Relaxed structures from a DFT study of F on O's site in amorphous In-Zn oxide (In:Zn = 1:2)

They can include metastable forms and reference structures, such as a clean host or a free molecule. Learned potentials proposed many of the starting structures, and made any amorphous part.

A periodic cell (FIn24O83Zn48, charge +1), relaxed in r2SCAN:
156
Lattice="12.4766 0 0 0 12.4766 0 0 0 12.4766" pbc="T T T"
O 9.553 9.123 0.109
O 11.224 11.499 0.241
O 8.726 0.599 0.25
O 2.696 9.847 0.256
In 0.772 10.632 0.569
In 6.595 12.462 0.608
O 11.999 6.392 0.729
O 11.386 2.388 0.766
In 7.335 9.184 0.763
O 9.238 6.522 0.931
Zn 10.533 5.211 1.191
O 5.208 9.289 1.222
Zn 9.357 2.219 1.254
O 1.788 3.837 1.345
In 7.389 5.673 1.329
O 4.502 12.236 1.328
Zn 10.75 8.003 1.35
O 0.051 8.962 1.638
In 9.67 11.606 1.608
O 4.522 3.038 1.678
In 3.516 5.023 1.689
O 2.861 7.047 1.704
Zn 3.743 10.497 1.814
O 8.214 3.711 1.915
Zn 0.893 7.156 1.911
O 5.451 5.845 1.962
O 7.761 10.901 1.962
In 0.019 3.432 2.213
Zn 6.286 3.003 2.549
O 0.913 11.685 2.49
O 6.732 1.085 2.578
In 4.949 7.756 2.587
O 9.957 0.977 2.725
O 7.181 8.113 2.74
O 10.925 4.538 2.936
Zn 2.99 2.401 2.999
Zn 5.182 0.109 3.262
O 10.639 7.86 3.339
In 11.898 0.348 3.375
O 0.91 1.987 3.363
O 10.733 10.953 3.421
Zn 12.021 9.437 3.495
O 3.217 9.928 3.611
Zn 7.187 9.977 3.628
Zn 8.926 4.105 3.72
O 3.179 4.265 3.738
Zn 8.215 1.012 3.775
O 0.886 6.804 3.826
Zn 8.755 7.606 3.852
Zn 2.18 11.65 3.939
O 3.503 0.755 3.982
O 6.456 4.088 4.125
O 4.202 7.025 4.35
Zn 2.256 8.265 4.438
Zn 4.867 5.042 4.489
In 11.339 6.172 4.475
O 5.906 11.109 4.465
Zn 1.778 5.252 4.566
O 9.135 5.816 4.653
O 8.698 2.611 4.922
O 8.437 9.227 4.944
Zn 9.608 10.778 5.017
O 0.639 9.384 5.128
Zn 0.658 2.519 5.237
Zn 4.422 10.16 5.227
O 0.029 4.408 5.272
O 8.492 12.351 5.343
O 11.72 1.075 5.378
Zn 6.804 2.983 5.669
Zn 9.845 1.367 5.816
O 1.738 12.011 5.886
O 5.792 1.4 5.983
In 3.737 0.948 6.11
O 3.352 8.901 6.246
O 2.292 2.541 6.299
O 2.353 5.988 6.264
Zn 4.3 6.912 6.32
Zn 8.526 5.331 6.43
O 11.422 7.104 6.438
Zn 11.567 9.024 6.427
In 6.652 12.025 6.496
O 4.769 4.926 6.556
Zn 7.689 8.754 6.639
O 10.816 10.797 6.62
Zn 12.291 12.095 6.552
O 4.505 11.492 6.775
In 1.85 10.196 6.944
Zn 2.986 4.254 6.969
Zn 11.815 4.232 7.053
O 5.896 7.917 7.167
O 7.398 3.953 7.293
In 1.015 7.011 7.383
O 8.588 7.1 7.379
O 7.847 10.529 7.513
O 10.001 4.469 7.574
O 9.773 1.095 7.739
Zn 1.532 1.497 7.904
O 0.436 8.941 7.946
Zn 9.514 11.566 7.905
Zn 8.892 2.879 8.039
O 0.089 2.792 8.191
Zn 5.707 4.452 8.181
Zn 4.32 8.715 8.16
O 3.386 1.128 8.349
O 0.314 0.024 8.443
O 12.379 5.663 8.499
In 10.332 6.439 8.471
O 2.809 7.554 8.565
Zn 11.372 1.355 8.81
O 6.396 12.37 8.798
In 7.022 7.176 8.852
In 4.279 11.719 8.928
O 2.779 4.325 8.989
O 2.431 10.543 8.963
Zn 0.86 4.184 9.304
O 5.266 9.789 9.41
Zn 3.686 2.623 9.523
O 5.474 5.964 9.529
O 5.597 3.178 9.697
Zn 1.374 8.827 9.744
In 7.285 10.546 9.66
Zn 6.487 1.418 9.869
O 8.367 2.27 9.857
O 8.468 5.81 9.858
O 8.086 8.626 9.901
O 9.378 11.414 9.937
In 3.301 6.195 10.049
Zn 1.145 11.633 10.036
O 10.832 7.361 10.346
In 7.717 4.051 10.593
O 11.067 1.478 10.69
Zn 9.233 0.762 10.86
O 0.186 10.032 10.855
O 1.556 7.247 10.956
O 4.138 11.797 10.979
O 0.322 4.396 11.138
In 10.624 10.14 11.075
Zn 12.323 6.432 11.272
O 4.244 7.772 11.324
O 3.136 2.243 11.389
Zn 11.348 3.226 11.415
In 8.975 7.304 11.355
In 4.643 9.855 11.525
Zn 5.542 6.351 11.596
O 6.226 1.545 11.79
O 6.723 10.677 11.781
Zn 1.984 3.732 11.914
F 9.657 4.159 11.872
O 3.661 4.971 11.889
O 1.302 12.443 11.873
In 4.966 3.15 12.073
O 6.526 4.631 12.128
Zn 3.239 0.418 12.228
Zn 12.068 0.773 12.245
O 7.052 7.332 12.303
Zn 2.641 7.895 12.462

A periodic cell (FIn24O83Zn48, charge +1), relaxed in HSE06:
156
Lattice="12.4766 0 0 0 12.4766 0 0 0 12.4766" pbc="T T T"
O 9.561 9.106 0.065
O 8.712 0.618 0.258
O 2.683 9.839 0.259
O 11.207 11.515 0.275
In 0.775 10.647 0.583
In 6.585 12.452 0.61
O 12.023 6.439 0.726
In 7.335 9.171 0.744
O 11.401 2.399 0.773
O 9.246 6.501 0.865
O 5.209 9.254 1.229
Zn 9.364 2.245 1.252
O 1.768 3.918 1.345
Zn 10.575 5.289 1.27
In 7.417 5.644 1.253
Zn 10.77 8.03 1.311
O 4.513 12.203 1.342
O 0.058 8.992 1.647
In 9.645 11.653 1.624
O 4.515 3.04 1.666
In 3.535 5.023 1.691
O 2.878 7.037 1.71
Zn 3.746 10.457 1.813
O 8.211 3.724 1.92
O 5.483 5.832 1.872
Zn 0.91 7.181 1.928
O 7.765 10.889 1.935
In 0.034 3.424 2.212
Zn 6.281 2.988 2.53
O 0.887 11.717 2.495
O 6.731 1.071 2.581
In 5.01 7.708 2.576
O 9.957 1.002 2.731
O 7.215 8.117 2.708
Zn 3.013 2.417 3.042
O 10.979 4.549 2.953
Zn 5.182 0.085 3.265
O 10.643 7.833 3.307
In 11.88 0.36 3.376
O 0.916 1.992 3.358
O 10.689 10.983 3.421
Zn 11.954 9.459 3.478
O 3.175 9.966 3.618
Zn 7.192 9.969 3.61
O 3.202 4.285 3.734
Zn 8.208 1.025 3.791
Zn 8.818 4.119 3.757
Zn 8.765 7.607 3.847
O 0.904 6.866 3.854
Zn 2.16 11.69 3.947
O 3.516 0.76 4.005
O 6.487 4.038 4.128
O 4.418 6.971 4.359
Zn 2.13 8.404 4.442
Zn 4.922 5.027 4.508
In 11.348 6.171 4.479
O 5.902 11.079 4.47
Zn 1.809 5.3 4.554
O 9.146 5.816 4.658
O 8.7 2.601 4.948
O 8.43 9.22 4.943
Zn 9.589 10.781 5.04
O 0.555 9.484 5.125
Zn 0.669 2.527 5.229
Zn 4.402 10.145 5.219
O 0.06 4.425 5.266
O 11.728 1.066 5.369
O 8.472 12.35 5.354
Zn 6.801 2.953 5.701
Zn 9.85 1.346 5.819
O 1.743 12.008 5.917
O 5.785 1.371 6.012
In 3.741 0.93 6.129
O 3.289 8.879 6.194
O 2.308 2.523 6.294
O 2.373 5.989 6.266
Zn 4.299 6.909 6.306
Zn 8.534 5.335 6.443
O 11.437 7.103 6.431
Zn 11.571 9.029 6.45
In 6.634 12 6.499
Zn 12.276 12.075 6.547
O 4.775 4.9 6.563
Zn 7.691 8.753 6.648
O 10.789 10.795 6.644
O 4.491 11.466 6.785
Zn 2.99 4.247 6.97
Zn 11.831 4.238 7.043
In 1.871 10.208 6.972
O 5.89 7.923 7.19
O 7.402 3.954 7.3
In 1.04 7.007 7.378
O 8.595 7.099 7.388
O 7.83 10.535 7.519
O 10.014 4.47 7.572
O 9.786 1.102 7.744
Zn 1.53 1.473 7.881
O 0.467 8.93 7.931
Zn 9.493 11.578 7.921
Zn 8.896 2.878 8.034
O 0.101 2.787 8.173
Zn 5.703 4.448 8.19
Zn 4.332 8.694 8.19
O 0.311 0.014 8.443
O 3.381 1.112 8.359
O 12.402 5.66 8.465
In 10.347 6.422 8.45
O 2.825 7.538 8.556
Zn 11.389 1.36 8.816
In 7.026 7.165 8.85
O 6.378 12.353 8.811
In 4.276 11.713 8.94
O 2.78 4.325 8.995
O 2.43 10.534 8.976
Zn 0.859 4.181 9.292
O 5.256 9.799 9.424
Zn 3.671 2.617 9.533
O 5.475 5.97 9.528
O 5.58 3.168 9.699
In 7.267 10.536 9.662
O 8.341 2.267 9.843
O 8.449 5.803 9.844
Zn 1.35 8.826 9.755
Zn 6.47 1.414 9.873
O 8.071 8.625 9.881
In 3.31 6.195 10.043
O 9.351 11.425 9.954
Zn 1.134 11.625 10.041
O 10.832 7.278 10.316
In 7.716 4.05 10.563
O 11.067 1.481 10.694
Zn 9.224 0.789 10.864
O 1.569 7.245 10.946
O 0.147 10.042 10.861
O 4.115 11.775 10.982
O 0.322 4.381 11.124
In 10.607 10.217 11.111
Zn 12.338 6.415 11.266
In 8.986 7.307 11.313
O 4.251 7.78 11.31
O 3.131 2.25 11.406
Zn 11.331 3.238 11.427
In 4.639 9.852 11.53
Zn 5.539 6.346 11.603
O 6.184 1.515 11.796
F 9.607 4.087 11.847
O 6.709 10.664 11.785
Zn 1.992 3.757 11.926
O 3.676 4.977 11.88
O 1.292 12.434 11.886
In 4.964 3.147 12.066
O 6.532 4.6 12.095
Zn 3.241 0.415 12.224
Zn 12.062 0.778 12.251
O 7.071 7.33 12.273
Zn 2.666 7.882 12.462

A periodic cell (FIn24O83Zn48, charge -1), relaxed in r2SCAN:
156
Lattice="12.4766 0 0 0 12.4766 0 0 0 12.4766" pbc="T T T"
O 9.602 9.008 0.104
O 8.589 0.283 0.164
O 2.704 9.823 0.203
O 11.245 11.526 0.169
In 0.779 10.66 0.535
In 6.496 12.277 0.48
O 11.963 6.598 0.726
In 7.357 9.049 0.793
Zn 10.532 5.334 1.197
O 5.197 9.222 1.163
Zn 8.584 1.908 1.344
O 4.506 12.176 1.337
O 1.792 3.756 1.378
In 7.398 5.58 1.41
Zn 10.77 8.075 1.468
In 9.678 11.509 1.539
O 4.512 3.011 1.598
In 12.336 3.022 1.72
In 3.502 4.984 1.652
O 2.846 7.024 1.683
O 0.104 9.047 1.68
O 5.409 5.863 1.796
O 9.151 6.577 1.797
Zn 3.74 10.424 1.785
Zn 0.894 7.206 1.922
O 8.048 3.65 2.049
O 7.779 10.778 1.959
O 6.799 1.075 2.524
O 0.912 11.694 2.488
O 9.899 0.957 2.583
Zn 6.158 3.002 2.617
In 4.907 7.71 2.583
O 11.07 4.391 2.795
O 7.035 8.116 2.816
Zn 2.86 2.422 2.887
Zn 5.199 0.126 3.221
In 11.852 0.366 3.327
O 0.835 1.992 3.292
O 10.735 10.98 3.407
O 10.765 7.972 3.478
Zn 12.11 9.523 3.526
Zn 9.225 4.008 3.612
O 3.231 9.943 3.607
Zn 7.16 9.934 3.644
O 3.142 4.25 3.716
Zn 8.803 7.497 3.668
Zn 8.229 0.952 3.816
O 0.919 6.831 3.833
O 3.512 0.796 3.934
Zn 2.194 11.691 3.913
O 6.3 4.081 4.172
O 4.135 7.013 4.361
Zn 1.752 5.242 4.537
In 11.383 6.176 4.457
Zn 2.291 8.247 4.468
O 5.927 11.145 4.456
Zn 4.737 4.993 4.598
O 9.251 5.722 4.62
O 8.729 2.599 4.876
O 8.475 9.163 4.873
Zn 9.606 10.724 4.992
Zn 0.622 2.587 5.114
O 0.707 9.421 5.163
Zn 4.439 10.192 5.212
O 11.704 1.088 5.346
O 0.013 4.449 5.308
O 8.525 12.33 5.378
Zn 6.836 2.989 5.635
Zn 9.847 1.387 5.857
O 1.756 12.042 5.879
O 5.81 1.399 5.968
In 3.739 0.972 6.074
O 2.252 2.549 6.251
O 2.327 5.98 6.26
Zn 4.291 6.892 6.346
O 3.391 8.931 6.256
Zn 8.566 5.296 6.365
Zn 11.617 9.025 6.413
O 11.465 7.111 6.463
In 6.664 12.031 6.516
Zn 12.284 12.11 6.513
O 4.733 4.921 6.647
Zn 7.708 8.734 6.565
O 10.832 10.786 6.593
O 4.522 11.513 6.773
In 1.887 10.229 6.949
Zn 2.94 4.247 7.002
Zn 11.832 4.232 7.082
O 5.909 7.904 7.128
O 7.402 3.953 7.249
O 8.598 7.098 7.282
In 1.03 6.997 7.433
O 7.862 10.506 7.488
O 10.015 4.471 7.555
O 9.787 1.102 7.77
Zn 1.485 1.489 7.819
O 0.489 8.955 7.948
Zn 9.543 11.558 7.9
Zn 8.879 2.925 8.065
Zn 4.35 8.72 8.127
O 0.086 2.799 8.212
O 3.327 1.086 8.303
Zn 5.755 4.381 8.25
O 0.272 0.027 8.423
In 10.338 6.494 8.402
O 12.356 5.684 8.568
O 2.857 7.535 8.562
In 7.043 7.119 8.779
O 6.447 12.381 8.822
Zn 11.367 1.385 8.88
In 4.318 11.747 8.942
O 2.707 4.317 8.997
O 2.464 10.577 8.973
Zn 0.797 4.168 9.384
O 5.274 9.797 9.374
Zn 3.579 2.578 9.495
O 5.489 5.946 9.521
In 7.325 10.505 9.639
O 5.441 3.072 9.656
O 8.517 5.814 9.686
Zn 1.409 8.83 9.75
Zn 6.56 1.49 9.869
O 8.398 2.332 9.862
O 8.067 8.566 9.88
O 9.437 11.368 9.918
In 3.339 6.157 10.049
Zn 1.127 11.65 10.004
O 10.892 7.649 10.224
O 11.129 1.609 10.766
O 0.243 10.041 10.844
Zn 9.304 0.785 10.9
In 8.304 4.122 10.902
O 1.571 7.231 10.933
In 10.667 9.988 10.991
O 4.268 11.788 11.015
O 0.368 4.419 11.219
Zn 12.283 6.468 11.272
In 9.102 7.216 11.267
O 4.316 7.694 11.338
O 3.159 2.207 11.388
In 4.657 9.782 11.486
Zn 11.235 3.43 11.598
Zn 5.675 6.295 11.57
O 6.736 10.497 11.749
O 6.282 1.508 11.814
O 10.024 5.143 11.768
O 1.334 12.446 11.839
Zn 2.023 3.684 11.938
O 3.693 4.93 11.856
In 5.048 3.154 11.967
O 6.668 4.574 12.067
Zn 3.259 0.403 12.194
Zn 12.136 0.879 12.281
F 9.394 2.793 12.289
O 7.275 7.179 12.322
Zn 2.664 7.857 12.436

A periodic cell (FIn24O83Zn48, charge -1), relaxed in HSE06:
156
Lattice="12.4766 0 0 0 12.4766 0 0 0 12.4766" pbc="T T T"
O 9.608 9.002 0.064
O 8.57 0.278 0.193
O 2.681 9.813 0.192
O 11.223 11.577 0.261
In 6.488 12.272 0.466
In 0.781 10.682 0.572
O 11.977 6.618 0.692
In 7.337 9.033 0.79
Zn 10.532 5.371 1.188
O 5.18 9.172 1.152
O 4.53 12.146 1.342
Zn 8.554 1.924 1.37
O 1.789 3.781 1.373
In 7.407 5.594 1.392
Zn 10.781 8.082 1.45
O 4.513 3.02 1.577
In 3.515 4.983 1.633
O 2.843 7.009 1.643
In 9.641 11.562 1.618
In 12.35 3.038 1.725
O 0.099 9.067 1.68
O 5.421 5.861 1.798
O 9.142 6.595 1.799
Zn 3.745 10.393 1.773
Zn 0.895 7.218 1.912
O 7.778 10.749 1.95
O 8.036 3.681 2.062
O 6.803 1.092 2.537
O 0.9 11.701 2.514
O 9.893 0.984 2.617
Zn 6.148 3.027 2.62
In 4.912 7.685 2.6
O 11.075 4.39 2.756
O 7.024 8.116 2.81
Zn 2.872 2.432 2.9
Zn 5.207 0.115 3.219
In 11.848 0.376 3.333
O 0.832 1.99 3.281
O 10.728 11.002 3.434
O 10.77 7.975 3.466
Zn 12.101 9.527 3.532
Zn 9.245 4.014 3.609
Zn 7.161 9.925 3.645
O 3.23 9.96 3.604
O 3.148 4.264 3.688
Zn 8.81 7.5 3.665
O 0.909 6.843 3.816
O 3.522 0.792 3.947
Zn 8.208 0.985 3.856
Zn 2.193 11.691 3.935
O 6.259 4.074 4.189
O 4.137 7.041 4.392
Zn 1.711 5.217 4.474
In 11.389 6.198 4.467
Zn 2.304 8.248 4.482
O 5.937 11.144 4.467
Zn 4.717 5.024 4.619
O 9.277 5.728 4.618
O 8.737 2.618 4.895
O 8.475 9.166 4.876
Zn 9.603 10.728 5.027
Zn 0.625 2.565 5.111
O 0.709 9.427 5.175
Zn 4.439 10.198 5.205
O 11.707 1.066 5.346
O 12.452 4.417 5.255
O 8.52 12.338 5.398
Zn 6.823 3.003 5.647
Zn 9.853 1.389 5.864
O 1.747 12.024 5.911
O 5.818 1.391 5.988
In 3.76 0.967 6.079
O 2.264 2.513 6.234
O 2.271 5.898 6.199
O 3.394 8.96 6.263
Zn 8.585 5.302 6.366
Zn 4.203 6.852 6.449
Zn 11.649 9.009 6.434
O 11.498 7.099 6.462
In 6.657 12.029 6.527
Zn 12.27 12.085 6.52
Zn 7.723 8.731 6.574
O 10.826 10.759 6.63
O 4.717 4.895 6.658
O 4.523 11.519 6.783
Zn 2.927 4.217 6.999
In 1.906 10.224 6.971
Zn 11.851 4.222 7.055
O 5.946 7.903 7.14
O 7.407 3.965 7.249
O 8.638 7.094 7.286
In 1.082 6.957 7.427
O 10.033 4.463 7.549
O 7.856 10.524 7.496
O 9.789 1.117 7.778
Zn 1.484 1.448 7.79
O 0.555 8.897 7.948
Zn 9.526 11.578 7.912
Zn 8.877 2.942 8.072
Zn 4.399 8.74 8.113
O 0.101 2.776 8.184
O 3.322 1.07 8.308
Zn 5.76 4.377 8.254
O 3.056 7.33 8.348
O 0.26 0.013 8.434
In 10.375 6.454 8.381
O 12.404 5.633 8.499
In 7.076 7.106 8.762
O 6.427 12.376 8.834
Zn 11.377 1.391 8.886
In 4.303 11.746 8.948
O 2.721 4.29 8.996
O 2.438 10.56 8.999
Zn 0.814 4.14 9.361
O 5.261 9.823 9.383
Zn 3.579 2.56 9.504
O 5.542 5.936 9.53
In 7.302 10.506 9.636
O 5.431 3.069 9.663
O 8.52 5.811 9.689
Zn 1.224 8.875 9.8
Zn 6.553 1.496 9.868
O 8.38 2.372 9.871
O 8.062 8.579 9.857
O 9.381 11.43 9.944
In 3.388 6.144 10.005
Zn 1.122 11.667 10.023
O 10.933 7.493 10.168
O 11.125 1.612 10.773
O 1.602 7.258 10.829
Zn 9.271 0.86 10.936
In 8.295 4.15 10.915
O 0.136 10.103 10.875
O 4.241 11.773 11.015
In 10.592 10.212 11.129
O 0.376 4.407 11.193
Zn 12.313 6.438 11.241
In 9.134 7.252 11.206
O 4.329 7.702 11.291
O 3.164 2.209 11.401
Zn 5.705 6.313 11.55
In 4.645 9.783 11.482
Zn 11.218 3.447 11.579
O 6.261 1.496 11.814
O 3.698 4.94 11.833
O 10.011 5.109 11.778
O 6.718 10.487 11.755
Zn 2.032 3.699 11.939
O 1.317 12.444 11.868
In 5.051 3.159 11.957
O 6.665 4.573 12.076
Zn 3.257 0.406 12.191
Zn 12.139 0.925 12.315
F 9.363 2.768 12.294
O 7.316 7.184 12.298
Zn 2.689 7.84 12.391
